Relaxed structures from a DFT study of interstitial O at the coincidence interface of Si-terminated CoSi2(111) with Ti(0001)

They can include metastable forms and reference structures, such as a clean host or a free molecule. Learned potentials proposed many of the starting structures, and made any amorphous part.

A periodic cell (Co35OSi70Ti48), relaxed in r2SCAN with the first 33 atoms held:
154
Lattice="9.3964 3.255 0 -7.5171 6.51 0 0 0 24.5495" pbc="T T T"
Ti -2.582 3.976 19.993
Ti -0.262 5.551 19.993
Ti -2.786 6.772 19.993
Ti 3.938 2.813 20.149
Ti 2.344 4.962 20.149
Ti 5.002 5.268 20.149
Ti 0.181 2.94 20.342
Ti -5.064 4.898 20.342
Ti -0.746 8.461 20.342
Ti 1.876 1.006 20.948
Ti 7.598 4.386 20.948
Ti 1.81 7.652 20.948
Si 1.96 3.298 22.224
Si 5.571 3.313 22.224
Si 3.753 6.433 22.224
Si 0.003 0.008 22.316
Si -1.723 3.297 22.284
Si -3.803 6.368 22.284
Si -0.104 6.634 22.284
Co 3.776 2.086 22.809
Co -1.877 5.433 22.825
Co 1.795 5.466 22.809
Co 5.712 5.491 22.809
Co 0.103 2.148 22.915
Co -5.711 5.361 22.915
Co -0.022 8.79 22.915
Si -3.765 4.341 23.73
Si 0.013 4.343 23.73
Si 3.761 4.348 23.66
Si -1.878 7.614 23.73
Si 1.922 1.044 23.759
Si 7.541 4.407 23.759
Si 1.82 7.592 23.759
Si 3.779 2.152 0.64
Si -1.866 5.417 0.64
Si 1.881 5.418 0.64
Si 5.659 5.427 0.641
Si 0.038 2.165 0.686
Si -5.631 5.395 0.687
Si 0 8.688 0.685
Co -3.737 4.326 1.441
Co 0.013 4.334 1.439
Co 3.774 4.331 1.373
Co -1.867 7.579 1.439
Co 1.918 1.068 1.452
Co 7.53 4.348 1.451
Co 1.88 7.568 1.453
Si 1.904 3.246 2.205
Si 5.648 3.244 2.202
Si -1.86 3.251 2.217
Si -7.497 6.495 2.21
Si -3.73 6.486 2.22
Si 0.007 6.49 2.217
Si 3.776 6.487 2.21
Si 1.918 1.053 3.747
Si -3.726 4.301 3.746
Si 0.035 4.307 3.742
Si 3.789 4.311 3.71
Si 7.551 4.306 3.747
Si -1.848 7.561 3.74
Si 1.912 7.562 3.749
Co -1.84 3.21 4.513
Co 1.916 3.223 4.505
Co 5.666 3.221 4.5
Co -7.476 6.477 4.504
Co -3.725 6.468 4.515
Co 0.038 6.473 4.513
Co 3.788 6.469 4.513
Si 0.043 2.128 5.284
Si 3.794 2.13 5.265
Si -5.602 5.383 5.282
Si -1.841 5.378 5.259
Si 1.915 5.38 5.295
Si 5.671 5.383 5.276
Si 0.037 8.645 5.252
Si -1.824 3.176 6.806
Si 1.926 3.201 6.803
Si 5.687 3.199 6.801
Si -3.701 6.443 6.805
Si 0.059 6.442 6.806
Si -7.457 6.459 6.796
Si 3.801 6.454 6.813
Co 0.071 8.624 7.542
Co 0.062 2.106 7.596
Co 3.799 2.105 7.57
Co -1.813 5.333 7.552
Co -5.586 5.378 7.594
Co 1.923 5.356 7.624
Co 5.685 5.366 7.585
Si -3.712 4.284 8.344
Si 3.813 4.274 8.338
Si -1.807 7.519 8.271
Si 1.921 1.03 8.392
Si 0.053 4.249 8.4
Si 7.578 4.28 8.356
Si 1.943 7.525 8.357
Si 3.806 2.099 9.805
Si -1.806 5.282 9.797
Si -5.615 5.389 9.838
Si 5.701 5.388 9.838
Si 0.134 8.596 9.79
Si 0.071 2.081 9.874
Si 1.952 5.299 9.893
Co -1.737 7.463 10.538
Co 3.854 4.218 10.704
Co 7.602 4.237 10.696
Co -3.736 4.321 10.694
Co 1.969 7.544 10.73
Co 1.953 1.061 10.803
Co -0.03 4.18 10.795
Si 5.735 3.142 11.048
Si -3.625 6.496 11.116
Si 0.161 6.326 11.244
Si 3.842 6.377 11.373
Si -2.037 3.171 11.451
Si 1.958 3.206 11.508
Si 1.899 9.665 11.493
Ti -5.32 5.457 12.567
Ti 4.379 1.891 12.739
Ti -1.832 5.609 12.699
Ti -0.305 8.319 12.655
Ti -0.246 2.175 12.764
Ti 6.465 4.393 13.159
Ti 3.552 4.504 13.336
Ti 2.08 6.975 13.291
Ti 0.766 4.673 13.379
Ti -3.921 3.477 13.485
Ti 2.045 1.56 13.584
O -1.728 7.375 13.904
Ti 1.771 9.407 14.134
Ti -3.296 6.569 15.118
Ti -1.862 4.012 15.198
Ti -0.389 6.374 15.178
Ti 6.12 2.423 15.312
Ti -5.354 4.734 15.43
Ti 3.253 2.86 15.613
Ti 0.614 3.154 15.569
Ti 7.845 4.57 15.611
Ti 5.156 4.916 15.622
Ti 2.471 5.739 15.639
Ti 1.322 0.729 16.164
Ti 1.431 8.474 16.386
Ti -3.734 3.508 17.454
Ti 0.828 4.955 17.547
Ti 4.726 1.706 17.585
Ti -1.891 5.539 17.583
Ti -1.061 2.751 17.888
Ti 3.682 4.373 17.899
Ti -4.684 6.127 17.943
Ti 0.017 7.506 18.012
Ti 6.583 3.814 18.095
Ti 2.915 7.09 18.142
Ti 1.902 2.309 18.256
Ti -0.016 0.061 18.949

A periodic cell (Co35OSi70Ti48), relaxed in r2SCAN with the first 33 atoms held:
154
Lattice="9.3964 3.255 0 -7.5171 6.51 0 0 0 24.5495" pbc="T T T"
Ti -2.582 3.976 19.993
Ti -0.262 5.551 19.993
Ti -2.786 6.772 19.993
Ti 3.938 2.813 20.149
Ti 2.344 4.962 20.149
Ti 5.002 5.268 20.149
Ti 0.181 2.94 20.342
Ti -5.064 4.898 20.342
Ti -0.746 8.461 20.342
Ti 1.876 1.006 20.948
Ti 7.598 4.386 20.948
Ti 1.81 7.652 20.948
Si 1.96 3.298 22.224
Si 5.571 3.313 22.224
Si 3.753 6.433 22.224
Si 0.003 0.008 22.316
Si -1.723 3.297 22.284
Si -3.803 6.368 22.284
Si -0.104 6.634 22.284
Co 3.776 2.086 22.809
Co -1.877 5.433 22.825
Co 1.795 5.466 22.809
Co 5.712 5.491 22.809
Co 0.103 2.148 22.915
Co -5.711 5.361 22.915
Co -0.022 8.79 22.915
Si -3.765 4.341 23.73
Si 0.013 4.343 23.73
Si 3.761 4.348 23.66
Si -1.878 7.614 23.73
Si 1.922 1.044 23.759
Si 7.541 4.407 23.759
Si 1.82 7.592 23.759
Si 3.765 2.171 0.637
Si -1.878 5.437 0.639
Si 1.869 5.438 0.637
Si 5.646 5.448 0.638
Si 0.025 2.187 0.685
Si -5.645 5.416 0.685
Si -0.014 8.711 0.685
Co -3.752 4.351 1.437
Co 0.001 4.36 1.437
Co 3.759 4.353 1.369
Co -1.884 7.604 1.438
Co 1.863 7.594 1.449
Co 1.9 1.092 1.45
Co 7.514 4.374 1.45
Si 0 0.013 2.209
Si -1.876 3.282 2.211
Si 1.887 3.272 2.201
Si 5.63 3.273 2.199
Si -3.749 6.515 2.215
Si -0.013 6.519 2.213
Si 3.758 6.515 2.197
Si 1.877 1.103 3.745
Si -3.76 4.359 3.737
Si 0.004 4.364 3.738
Si 3.757 4.361 3.703
Si 7.514 4.365 3.745
Si -1.888 7.617 3.739
Si 1.871 7.617 3.743
Co -0.006 0.021 4.504
Co -1.875 3.278 4.505
Co 1.885 3.275 4.5
Co 5.631 3.278 4.497
Co -3.766 6.527 4.511
Co -0.008 6.536 4.507
Co 3.753 6.528 4.493
Si 0.002 2.19 5.264
Si 3.758 2.189 5.274
Si -5.647 5.443 5.265
Si -1.884 5.447 5.267
Si 1.874 5.445 5.258
Si 5.634 5.448 5.255
Si -0.007 8.704 5.271
Si -0.015 0.028 6.798
Si -1.879 3.291 6.796
Si 1.881 3.279 6.799
Si 5.634 3.285 6.795
Si -3.768 6.535 6.802
Si -0.018 6.538 6.798
Si 3.748 6.542 6.792
Co -0.006 2.199 7.564
Co 3.769 2.183 7.589
Co -5.653 5.459 7.566
Co -1.894 5.458 7.57
Co 1.856 5.459 7.559
Co 5.641 5.468 7.555
Co -0.014 8.7 7.576
Si -0.023 4.364 8.346
Si 3.748 4.369 8.265
Si 7.511 4.358 8.345
Si 1.875 1.119 8.356
Si -3.779 4.387 8.35
Si -1.87 7.614 8.392
Si 1.876 7.629 8.361
Si -0.016 2.172 9.806
Si -5.666 5.497 9.829
Si -1.897 5.469 9.823
Si 1.85 5.463 9.811
Si 5.619 5.458 9.796
Si 0.018 8.693 9.831
Si 3.785 2.174 9.86
Co 3.753 4.37 10.558
Co 1.859 1.151 10.707
Co -0.087 4.326 10.686
Co 7.528 4.326 10.689
Co -3.805 4.467 10.697
Co 1.907 7.655 10.717
Co -1.793 7.577 10.781
Si -2.105 3.23 11.248
Si 5.597 3.308 11.312
Si 1.897 3.362 11.259
Si 3.782 6.491 11.27
Si 0.144 6.392 11.397
Si -3.728 6.646 11.385
Si 0.029 0.076 11.494
Ti -0.175 2.516 12.515
Ti -0.049 8.55 12.587
Ti -1.829 5.331 12.708
Ti -5.5 5.41 12.682
Ti 2.113 1.495 13.229
Ti 3.916 4.495 13.157
Ti 6.88 4.516 13.349
Ti 2.1 6.902 13.272
Ti -3.87 3.445 13.356
Ti -2.539 8.001 13.371
Ti 0.973 4.633 13.488
O 3.554 2.695 13.595
Ti -0.2 0.183 14.177
Ti -1.852 3.646 15.2
Ti -3.272 6.025 15.174
Ti -0.548 6.159 15.205
Ti 0.574 2.819 15.444
Ti -0.935 8.789 15.447
Ti 3.258 2.864 15.527
Ti 4.101 7.673 15.451
Ti 5.519 4.769 15.611
Ti 2.761 5.462 15.55
Ti -5.746 7.065 15.901
Ti 1.564 7.862 15.859
Ti 8.36 3.999 16.47
Ti 0.872 4.843 17.44
Ti -2.822 7.992 17.39
Ti -3.818 3.334 17.543
Ti -1.91 5.376 17.666
Ti 3.781 4.385 17.889
Ti -0.014 7.488 17.943
Ti -1.117 2.695 18.017
Ti -4.663 6.076 18.038
Ti 1.84 2.218 18.145
Ti 6.423 3.73 18.186
Ti 2.772 7.04 18.216
Ti 0.014 0.011 19.002

A periodic cell (Co35OSi70Ti48), relaxed in r2SCAN with the first 33 atoms held:
154
Lattice="9.3964 3.255 0 -7.5171 6.51 0 0 0 24.5495" pbc="T T T"
Ti -2.582 3.976 19.993
Ti -0.262 5.551 19.993
Ti -2.786 6.772 19.993
Ti 3.938 2.813 20.149
Ti 2.344 4.962 20.149
Ti 5.002 5.268 20.149
Ti 0.181 2.94 20.342
Ti -5.064 4.898 20.342
Ti -0.746 8.461 20.342
Ti 1.876 1.006 20.948
Ti 7.598 4.386 20.948
Ti 1.81 7.652 20.948
Si 1.96 3.298 22.224
Si 5.571 3.313 22.224
Si 3.753 6.433 22.224
Si 0.003 0.008 22.316
Si -1.723 3.297 22.284
Si -3.803 6.368 22.284
Si -0.104 6.634 22.284
Co 3.776 2.086 22.809
Co -1.877 5.433 22.825
Co 1.795 5.466 22.809
Co 5.712 5.491 22.809
Co 0.103 2.148 22.915
Co -5.711 5.361 22.915
Co -0.022 8.79 22.915
Si -3.765 4.341 23.73
Si 0.013 4.343 23.73
Si 3.761 4.348 23.66
Si -1.878 7.614 23.73
Si 1.922 1.044 23.759
Si 7.541 4.407 23.759
Si 1.82 7.592 23.759
Si 3.762 2.164 0.638
Si -1.88 5.43 0.639
Si 1.866 5.43 0.638
Si 5.644 5.439 0.639
Si 0.021 2.179 0.685
Si -5.648 5.407 0.686
Si -0.015 8.703 0.685
Co 1.897 1.082 1.449
Co -3.754 4.341 1.438
Co 3.756 4.344 1.371
Co -0.004 4.351 1.438
Co -1.886 7.596 1.439
Co 7.511 4.364 1.451
Co 1.861 7.583 1.451
Si -0.003 0.002 2.21
Si -1.88 3.269 2.216
Si 1.882 3.262 2.2
Si 5.627 3.263 2.201
Si -3.752 6.503 2.212
Si -0.016 6.509 2.214
Si 3.755 6.504 2.201
Si 1.873 1.084 3.744
Si -3.765 4.335 3.74
Si -0.006 4.342 3.738
Si 3.749 4.342 3.705
Si 7.51 4.342 3.745
Si -1.893 7.6 3.741
Si 1.869 7.595 3.746
Co -1.882 3.25 4.511
Co 1.874 3.254 4.497
Co 5.622 3.263 4.501
Co 9.39 3.253 4.504
Co -3.772 6.505 4.505
Co -0.012 6.513 4.509
Co 3.749 6.505 4.499
Si -0.004 2.164 5.271
Si 3.748 2.166 5.265
Si -5.649 5.419 5.273
Si -1.891 5.421 5.262
Si 1.868 5.42 5.261
Si 5.628 5.426 5.277
Si -0.012 8.683 5.259
Si -1.888 3.248 6.801
Si 1.865 3.245 6.796
Si 5.622 3.26 6.798
Si -3.774 6.501 6.796
Si -0.023 6.506 6.801
Si 3.74 6.505 6.796
Si 1.872 9.759 6.797
Co -0.011 2.155 7.576
Co 3.742 2.152 7.571
Co -5.647 5.418 7.578
Co -1.902 5.41 7.559
Co 1.849 5.417 7.566
Co 5.627 5.44 7.593
Co -0.013 8.682 7.556
Si -0.032 4.311 8.349
Si 3.75 4.329 8.28
Si -1.886 7.585 8.328
Si 1.873 7.596 8.343
Si 1.857 1.073 8.377
Si 7.499 4.341 8.352
Si -3.787 4.352 8.381
Si -0.035 2.12 9.846
Si 3.746 2.142 9.829
Si -5.663 5.441 9.839
Si -1.946 5.391 9.801
Si 1.905 5.379 9.803
Si 0.018 8.715 9.795
Si 5.626 5.457 9.856
Co 3.741 4.331 10.59
Co 1.821 1.075 10.741
Co -0.087 4.27 10.709
Co 7.492 4.299 10.708
Co -1.822 7.567 10.664
Co 1.876 7.588 10.702
Co -3.783 4.452 10.778
Si 0.049 6.398 10.93
Si 1.882 3.262 11.277
Si 5.569 3.264 11.292
Si 3.767 6.46 11.349
Si -2.068 3.21 11.398
Si -3.686 6.73 11.453
Si 1.799 9.732 11.52
Ti -5.422 5.475 12.605
Ti -0.212 8.248 12.582
Ti -0.161 2.325 12.7
Ti -1.716 5.486 12.707
Ti 3.778 4.46 13.223
Ti 2.296 1.674 13.313
Ti 6.856 4.349 13.298
O 0.17 6.346 13.288
Ti 2.121 6.995 13.345
Ti 4.91 1.905 13.449
Ti -3.851 3.436 13.437
Ti 1.059 4.53 13.362
Ti 1.792 9.564 14.163
Ti -3.169 6.284 15.144
Ti -1.761 3.942 15.202
Ti -0.335 6.396 15.208
Ti -5.238 4.61 15.421
Ti 6.592 2.461 15.511
Ti 3.273 2.93 15.522
Ti 0.656 2.989 15.478
Ti 5.284 4.789 15.576
Ti 2.671 5.657 15.606
Ti 1.761 0.688 15.897
Ti -1.395 1.312 15.88
Ti 1.7 8.448 16.404
Ti -3.639 3.405 17.435
Ti 0.934 4.873 17.503
Ti -2.763 8.123 17.451
Ti -1.786 5.471 17.647
Ti 3.749 4.305 17.898
Ti -1.035 2.756 18.007
Ti -4.604 6.045 17.953
Ti 0.118 7.489 18.043
Ti 1.935 2.186 18.203
Ti 6.598 3.797 18.185
Ti 2.98 6.975 18.167
Ti 0.01 0.038 18.965

A periodic cell (Co35OSi70Ti48), relaxed in r2SCAN with the first 33 atoms held:
154
Lattice="9.3964 3.255 0 -7.5171 6.51 0 0 0 24.5495" pbc="T T T"
Ti -2.582 3.976 19.993
Ti -0.262 5.551 19.993
Ti -2.786 6.772 19.993
Ti 3.938 2.813 20.149
Ti 2.344 4.962 20.149
Ti 5.002 5.268 20.149
Ti 0.181 2.94 20.342
Ti -5.064 4.898 20.342
Ti -0.746 8.461 20.342
Ti 1.876 1.006 20.948
Ti 7.598 4.386 20.948
Ti 1.81 7.652 20.948
Si 1.96 3.298 22.224
Si 5.571 3.313 22.224
Si 3.753 6.433 22.224
Si 0.003 0.008 22.316
Si -1.723 3.297 22.284
Si -3.803 6.368 22.284
Si -0.104 6.634 22.284
Co 3.776 2.086 22.809
Co -1.877 5.433 22.825
Co 1.795 5.466 22.809
Co 5.712 5.491 22.809
Co 0.103 2.148 22.915
Co -5.711 5.361 22.915
Co -0.022 8.79 22.915
Si -3.765 4.341 23.73
Si 0.013 4.343 23.73
Si 3.761 4.348 23.66
Si -1.878 7.614 23.73
Si 1.922 1.044 23.759
Si 7.541 4.407 23.759
Si 1.82 7.592 23.759
Si 3.787 2.15 0.636
Si -1.858 5.416 0.636
Si 1.889 5.417 0.635
Si 5.667 5.425 0.637
Si 0.047 2.163 0.682
Si -5.623 5.393 0.683
Si 0.009 8.688 0.681
Co 1.928 1.066 1.447
Co -3.728 4.324 1.434
Co 0.023 4.334 1.433
Co 3.783 4.329 1.366
Co 7.54 4.347 1.446
Co -1.858 7.578 1.433
Co 1.89 7.567 1.446
Si 1.915 3.244 2.191
Si 5.659 3.243 2.186
Si -1.848 3.251 2.204
Si -7.486 6.493 2.2
Si -3.719 6.483 2.207
Si 0.018 6.489 2.204
Si 3.787 6.485 2.196
Si 1.941 1.047 3.739
Si -3.702 4.296 3.733
Si 0.059 4.305 3.731
Si 3.811 4.306 3.698
Si 7.576 4.305 3.737
Si -1.827 7.555 3.73
Si 1.934 7.561 3.738
Co -1.812 3.211 4.496
Co 1.94 3.217 4.486
Co 5.691 3.216 4.477
Co -7.454 6.475 4.491
Co -3.7 6.46 4.499
Co 0.06 6.473 4.495
Co 3.812 6.466 4.493
Si 3.82 2.124 5.241
Si -1.813 5.377 5.249
Si 5.699 5.379 5.239
Si 0.061 8.642 5.238
Si 0.069 2.126 5.27
Si -5.578 5.378 5.26
Si 1.939 5.378 5.262
Si -1.78 3.188 6.784
Si 1.964 3.191 6.78
Si 5.723 3.185 6.775
Si -3.665 6.434 6.785
Si 0.089 6.449 6.783
Si 3.84 6.445 6.787
Si -7.425 6.457 6.779
Co 3.842 2.084 7.54
Co -1.772 5.348 7.546
Co 5.74 5.354 7.533
Co 0.104 8.622 7.528
Co 0.096 2.107 7.583
Co -5.552 5.367 7.565
Co 1.95 5.354 7.576
Si -3.666 4.274 8.294
Si 3.847 4.276 8.262
Si 7.622 4.264 8.345
Si -1.762 7.523 8.301
Si 1.972 7.516 8.328
Si 1.959 1.02 8.356
Si 0.091 4.253 8.378
Si 0.106 2.08 9.836
Si 3.839 2.099 9.767
Si -1.727 5.308 9.784
Si 1.953 5.317 9.848
Si -5.578 5.367 9.802
Si 5.757 5.374 9.773
Si 0.177 8.582 9.782
Co 3.898 4.227 10.575
Co -3.67 4.289 10.612
Co -1.658 7.507 10.634
Co 7.65 4.195 10.713
Co 2.004 7.514 10.693
Co 1.991 1.04 10.759
Co 0.035 4.204 10.78
Si 5.751 3.178 11.026
Si -3.559 6.491 11.003
Si 3.873 6.362 11.246
Si -1.988 3.093 11.383
Si 2.067 3.244 11.412
Si 0.205 6.34 11.4
Si 1.989 9.609 11.482
Ti -5.121 5.458 12.513
Ti 0.005 2.209 12.552
Ti -1.899 5.347 12.63
Ti -0.075 8.477 12.772
Ti -2.859 7.906 12.983
Ti 4.017 4.18 13.215
Ti 2.306 6.973 13.254
O 5.765 3.025 13.417
Ti 0.913 4.673 13.428
Ti 5.276 6.58 13.372
Ti 2.27 1.703 13.535
Ti 6.902 4.685 13.494
Ti -7.196 6.442 14.148
Ti -0.763 6.338 15.044
Ti -3.551 6.325 15.109
Ti -2.037 3.888 15.169
Ti 5.936 2.502 15.315
Ti 0.451 2.875 15.426
Ti 3.963 7.734 15.449
Ti 2.668 5.32 15.464
Ti 1.285 7.849 15.675
Ti 5.486 5.173 15.846
Ti 3.164 2.514 15.865
Ti 7.999 4.146 15.989
Ti 1.168 0.434 16.484
Ti 0.69 4.993 17.324
Ti -1.975 5.592 17.555
Ti 4.931 1.856 17.78
Ti -1.148 2.843 17.84
Ti -3.994 3.707 17.79
Ti 3.726 4.45 17.829
Ti -0.02 7.574 17.938
Ti -4.717 6.399 18.132
Ti 1.72 2.509 18.159
Ti 2.69 7.171 18.162
Ti 6.649 3.942 18.344
Ti -0.026 0.104 19.018

A slab (Co35OSi70Ti48, net moment 14 μB), relaxed in r2SCAN with the first 33 atoms held:
154
Lattice="9.3964 3.255 0 -7.5171 6.51 0 0 0 35.7" pbc="T T F"
Ti -2.58 3.977 13.349
Ti -0.26 5.552 13.349
Ti -2.784 6.773 13.349
Ti 3.94 2.814 13.506
Ti 2.346 4.963 13.506
Ti 5.004 5.27 13.506
Ti 0.183 2.941 13.698
Ti -5.062 4.899 13.698
Ti -0.744 8.462 13.698
Ti 1.878 1.007 14.305
Ti 7.6 4.387 14.305
Ti 1.812 7.653 14.305
Si -1.721 3.299 15.64
Si 1.962 3.299 15.58
Si 5.573 3.314 15.58
Si -3.801 6.369 15.64
Si 3.755 6.434 15.58
Si -0.102 6.635 15.64
Si 0.005 0.009 15.672
Co 3.778 2.088 16.165
Co -1.875 5.434 16.181
Co 1.797 5.467 16.165
Co 5.714 5.493 16.165
Co 0.105 2.149 16.272
Co -5.709 5.362 16.272
Co -0.02 8.791 16.272
Si 3.763 4.349 17.016
Si 1.924 1.046 17.115
Si -3.763 4.343 17.086
Si 0.015 4.344 17.086
Si 7.544 4.408 17.115
Si -1.876 7.615 17.086
Si 1.822 7.593 17.115
O -1.592 7.032 5.38
Ti -1.931 5.41 6.343
Ti -0.036 7.561 6.398
Ti -2.83 8.127 6.361
Ti -0.957 2.661 6.635
Ti 3.768 4.295 6.577
Ti 0.966 4.743 6.623
Ti 5.528 6.529 6.561
Ti 2.713 6.998 6.598
Ti 1.831 2.023 6.681
Ti 6.622 3.872 6.681
Ti -4.867 5.949 6.689
Ti 9.328 3.239 6.854
Ti -2.24 3.787 8.71
Ti -0.386 5.933 8.652
Ti -3.171 6.484 8.66
Ti -1.313 8.63 8.664
Ti 3.369 2.639 8.768
Ti 5.321 4.823 8.816
Ti 2.521 5.413 8.814
Ti 4.299 7.547 8.825
Ti 0.607 3.18 8.859
Ti 1.504 8.043 8.893
Ti 1.456 0.512 9.138
Ti 8.081 4.275 9.079
Ti 4.803 1.723 11.046
Ti 3.751 4.341 11.126
Ti 0.953 4.782 11.097
Ti -1.877 5.441 11.091
Ti 5.498 6.544 11.098
Ti 0.007 7.554 11.237
Ti -0.996 2.733 11.282
Ti -4.633 6.025 11.291
Ti 1.909 2.135 11.48
Ti 6.597 3.857 11.497
Ti 2.744 7.09 11.463
Ti 0.005 0.025 12.142
Si 3.77 2.167 18.545
Si -1.874 5.434 18.546
Si 1.871 5.434 18.545
Si 5.65 5.445 18.545
Si 0.029 2.181 18.59
Si -5.643 5.413 18.59
Si -0.009 8.709 18.59
Co -3.749 4.348 19.35
Co 3.763 4.349 19.28
Co 1.906 1.086 19.363
Co 0.002 4.353 19.35
Co 7.517 4.371 19.363
Co -1.878 7.599 19.35
Co 1.867 7.588 19.363
Si 0.004 0.007 20.119
Si -1.874 3.276 20.13
Si 1.891 3.266 20.111
Si 5.636 3.267 20.111
Si -3.743 6.51 20.13
Si -0.007 6.512 20.13
Si 3.763 6.51 20.111
Si 3.763 4.349 21.619
Si 1.886 1.091 21.662
Si -3.753 4.346 21.656
Si 0.006 4.351 21.657
Si 7.522 4.353 21.662
Si -1.878 7.604 21.657
Si 1.88 7.603 21.662
Co 0.003 0.008 22.416
Co -1.871 3.264 22.427
Co 1.889 3.264 22.409
Co 5.637 3.266 22.409
Co -3.756 6.513 22.427
Co 0.001 6.52 22.427
Co 3.761 6.512 22.409
Si 0.009 2.177 23.174
Si 3.763 2.176 23.172
Si -5.638 5.426 23.174
Si -1.877 5.432 23.181
Si 1.882 5.43 23.172
Si 5.64 5.432 23.171
Si -0.001 8.691 23.175
Si 0.002 0.005 24.72
Si -1.877 3.261 24.728
Si 1.882 3.261 24.718
Si 5.639 3.26 24.718
Si -3.757 6.513 24.728
Si 0 6.515 24.728
Si 3.76 6.513 24.718
Co 0.004 2.175 25.476
Co 3.761 2.175 25.474
Co -5.637 5.426 25.476
Co -1.878 5.429 25.483
Co 1.88 5.429 25.474
Co 5.639 5.429 25.474
Co 0 8.686 25.477
Si 1.882 1.086 26.261
Si -3.757 4.341 26.264
Si 0.003 4.342 26.264
Si 3.761 4.342 26.259
Si 7.521 4.343 26.261
Si -1.877 7.599 26.264
Si 1.881 7.597 26.262
Si 0.001 2.173 27.779
Si 3.759 2.173 27.777
Si -5.638 5.428 27.779
Si -1.879 5.428 27.782
Si 1.88 5.429 27.778
Si 5.639 5.428 27.778
Si 0.001 8.684 27.779
Co 1.881 1.086 28.548
Co 3.76 4.342 28.545
Co 7.519 4.343 28.549
Co 1.879 7.596 28.549
Co -3.758 4.341 28.551
Co 0.002 4.341 28.551
Co -1.879 7.598 28.551
Si 0.001 0.002 29.204
Si -1.878 3.257 29.205
Si 1.881 3.256 29.202
Si 5.639 3.258 29.202
Si -3.758 6.511 29.204
Si 0 6.512 29.205
Si 3.759 6.511 29.203

A slab (Co35OSi70Ti48, net moment 14.6 μB), relaxed in r2SCAN with the first 33 atoms held:
154
Lattice="9.3964 3.255 0 -7.5171 6.51 0 0 0 35.7" pbc="T T F"
Ti -2.58 3.977 13.349
Ti -0.26 5.552 13.349
Ti -2.784 6.773 13.349
Ti 3.94 2.814 13.506
Ti 2.346 4.963 13.506
Ti 5.004 5.27 13.506
Ti 0.183 2.941 13.698
Ti -5.062 4.899 13.698
Ti -0.744 8.462 13.698
Ti 1.878 1.007 14.305
Ti 7.6 4.387 14.305
Ti 1.812 7.653 14.305
Si -1.721 3.299 15.64
Si 1.962 3.299 15.58
Si 5.573 3.314 15.58
Si -3.801 6.369 15.64
Si 3.755 6.434 15.58
Si -0.102 6.635 15.64
Si 0.005 0.009 15.672
Co 3.778 2.088 16.165
Co -1.875 5.434 16.181
Co 1.797 5.467 16.165
Co 5.714 5.493 16.165
Co 0.105 2.149 16.272
Co -5.709 5.362 16.272
Co -0.02 8.791 16.272
Si 3.763 4.349 17.016
Si 1.924 1.046 17.115
Si -3.763 4.343 17.086
Si 0.015 4.344 17.086
Si 7.544 4.408 17.115
Si -1.876 7.615 17.086
Si 1.822 7.593 17.115
O 0.325 1.58 5.548
Ti -0.927 2.712 6.442
Ti 1.896 2.16 6.461
Ti -1.817 5.496 6.528
Ti 4.767 1.699 6.563
Ti -3.798 3.306 6.551
Ti 3.748 4.416 6.559
Ti 0.985 4.958 6.576
Ti 0.078 7.704 6.637
Ti 0.021 0.053 6.725
Ti 6.586 3.875 6.665
Ti -4.64 6.016 6.653
Ti 2.797 7.173 6.667
Ti 3.405 2.778 8.742
Ti 0.654 3.301 8.699
Ti -2.158 3.849 8.686
Ti 6.289 2.248 8.826
Ti -4.986 4.387 8.823
Ti 5.359 4.9 8.812
Ti 2.555 5.557 8.818
Ti -0.267 6.054 8.765
Ti -3.085 6.573 8.774
Ti 1.583 0.658 8.942
Ti -1.235 1.151 8.942
Ti 1.639 8.236 9.069
Ti 4.794 1.77 11.096
Ti 3.771 4.358 11.11
Ti 0.992 4.756 11.084
Ti -1.877 5.439 11.132
Ti 5.525 6.568 11.095
Ti -0.965 2.769 11.229
Ti -4.677 6.03 11.282
Ti 0.011 7.568 11.274
Ti 1.91 2.143 11.43
Ti 6.653 3.883 11.473
Ti 2.758 7.065 11.481
Ti 0.007 0.015 12.123
Si 3.77 2.168 18.545
Si -1.874 5.434 18.546
Si 1.871 5.435 18.545
Si 5.651 5.446 18.545
Si 0.029 2.181 18.59
Si -5.643 5.413 18.59
Si -0.008 8.709 18.59
Co -3.748 4.348 19.35
Co 3.764 4.349 19.28
Co 1.906 1.087 19.363
Co 0.003 4.354 19.35
Co 7.518 4.372 19.363
Co -1.877 7.6 19.35
Co 1.867 7.588 19.363
Si 0.005 0.008 20.119
Si -1.873 3.276 20.13
Si 1.891 3.267 20.111
Si 5.636 3.268 20.111
Si -3.742 6.51 20.13
Si -0.007 6.513 20.13
Si 3.764 6.511 20.111
Si 3.764 4.35 21.619
Si 1.887 1.093 21.662
Si -3.752 4.347 21.656
Si 0.007 4.352 21.656
Si 7.523 4.354 21.662
Si -1.877 7.605 21.657
Si 1.881 7.604 21.662
Co 0.005 0.009 22.416
Co -1.87 3.265 22.427
Co 1.89 3.265 22.409
Co 5.638 3.268 22.409
Co -3.755 6.514 22.427
Co 0.002 6.521 22.428
Co 3.762 6.513 22.409
Si 0.01 2.178 23.174
Si 3.764 2.178 23.172
Si -5.637 5.427 23.174
Si -1.876 5.433 23.181
Si 1.883 5.431 23.172
Si 5.641 5.433 23.172
Si 0 8.692 23.175
Si 0.003 0.006 24.721
Si -1.875 3.262 24.728
Si 1.884 3.262 24.718
Si 5.64 3.262 24.718
Si -3.755 6.515 24.728
Si 0.001 6.516 24.728
Si 3.762 6.514 24.718
Co 0.005 2.176 25.476
Co 3.762 2.176 25.474
Co -5.636 5.428 25.476
Co -1.877 5.431 25.483
Co 1.882 5.43 25.474
Co 5.641 5.43 25.474
Co 0.002 8.687 25.477
Si 1.884 1.088 26.261
Si -3.756 4.343 26.264
Si 0.005 4.344 26.264
Si 3.763 4.344 26.259
Si 7.522 4.345 26.261
Si -1.876 7.6 26.264
Si 1.882 7.598 26.262
Si 0.003 2.175 27.779
Si 3.76 2.175 27.777
Si -5.636 5.429 27.779
Si -1.877 5.43 27.783
Si 1.881 5.431 27.778
Si 5.64 5.43 27.778
Si 0.002 8.686 27.779
Co 1.883 1.087 28.548
Co 3.761 4.343 28.545
Co 7.52 4.344 28.549
Co 1.881 7.598 28.549
Co -3.756 4.342 28.551
Co 0.004 4.343 28.551
Co -1.877 7.599 28.551
Si 0.003 0.003 29.204
Si -1.876 3.258 29.205
Si 1.883 3.257 29.202
Si 5.64 3.259 29.203
Si -3.756 6.513 29.205
Si 0.002 6.513 29.205
Si 3.76 6.513 29.203
